Relaxed point defects in WHf3C4 (Cmmm)

Each is one defect in a periodic cell, named by the atoms that it adds and removes. Nearby atoms may have rearranged, and its site needn't be the most stable one. Unless it was free, the lattice is the bulk crystal's, which may come from another functional.

H in place of one C atom (C35HHf27W9), relaxed in r2SCAN:
72
Lattice="-9.0919 0 3.217 0 0 9.651 -4.5459 9.6882 0" pbc="T T T"
Hf -2.344 1.64 1.61
C -4.524 1.657 1.617
Hf -6.812 4.846 1.608
C -4.544 4.795 1.623
Hf -6.79 8.093 1.607
C -4.544 8.185 1.605
W -4.547 3.256 3.13
C -6.898 0.009 3.214
C -2.189 0.012 3.215
C -6.787 3.225 3.215
C -2.295 3.23 3.209
Hf -9.08 3.335 3.168
Hf -4.539 6.435 3.204
C -11.308 6.459 3.222
C -6.863 6.458 3.221
Hf -9.084 9.653 3.215
W -9.09 6.453 3.279
W -4.552 9.571 3.409
Hf -6.713 1.65 4.828
Hf -2.299 1.625 4.819
C -4.56 1.68 4.835
H -9.103 1.792 4.833
Hf -11.36 4.84 4.828
Hf -6.788 4.832 4.829
C -4.538 4.78 4.818
Hf -2.29 4.842 4.832
C -9.083 4.903 4.829
C -9.098 8.028 4.829
Hf -11.396 8.101 4.822
Hf -6.836 8.064 4.832
C -4.54 8.123 4.812
W -9.083 6.473 6.333
C -6.895 0.011 6.434
C -6.79 3.232 6.442
C -2.318 3.231 6.446
C -11.316 6.457 6.427
C -6.861 6.453 6.429
Hf -4.543 6.474 6.43
Hf -9.084 9.677 6.437
C -6.769 9.686 6.434
W -4.539 3.215 6.549
Hf -9.092 3.325 6.492
C -9.095 1.555 8.026
Hf -6.821 1.616 8.035
C -4.542 1.664 8.032
Hf -6.82 4.846 8.05
C -4.546 4.786 8.031
Hf -2.279 4.839 8.046
C -9.088 8.009 8.049
Hf -11.32 8.054 8.048
Hf -6.862 8.05 8.035
Hf -2.259 1.609 8.056
C -9.094 4.9 8.056
C -4.543 8.13 8.065
W -4.535 9.552 9.451
Hf -4.546 0.026 9.64
W -9.084 0.055 9.62
C -11.411 9.68 9.648
C -6.732 9.687 9.648
Hf -9.096 3.2 9.651
C -6.775 3.229 9.654
W -4.539 3.233 9.653
C -2.292 3.222 9.657
W -9.089 6.438 9.723
Hf -4.548 6.393 9.665
C -11.316 6.451 9.657
C -6.866 6.458 9.659
C -9.088 4.904 11.248
C -9.08 8.006 11.247
C -9.084 1.541 11.284
Hf -6.809 1.613 11.266
Hf -11.325 8.054 11.251
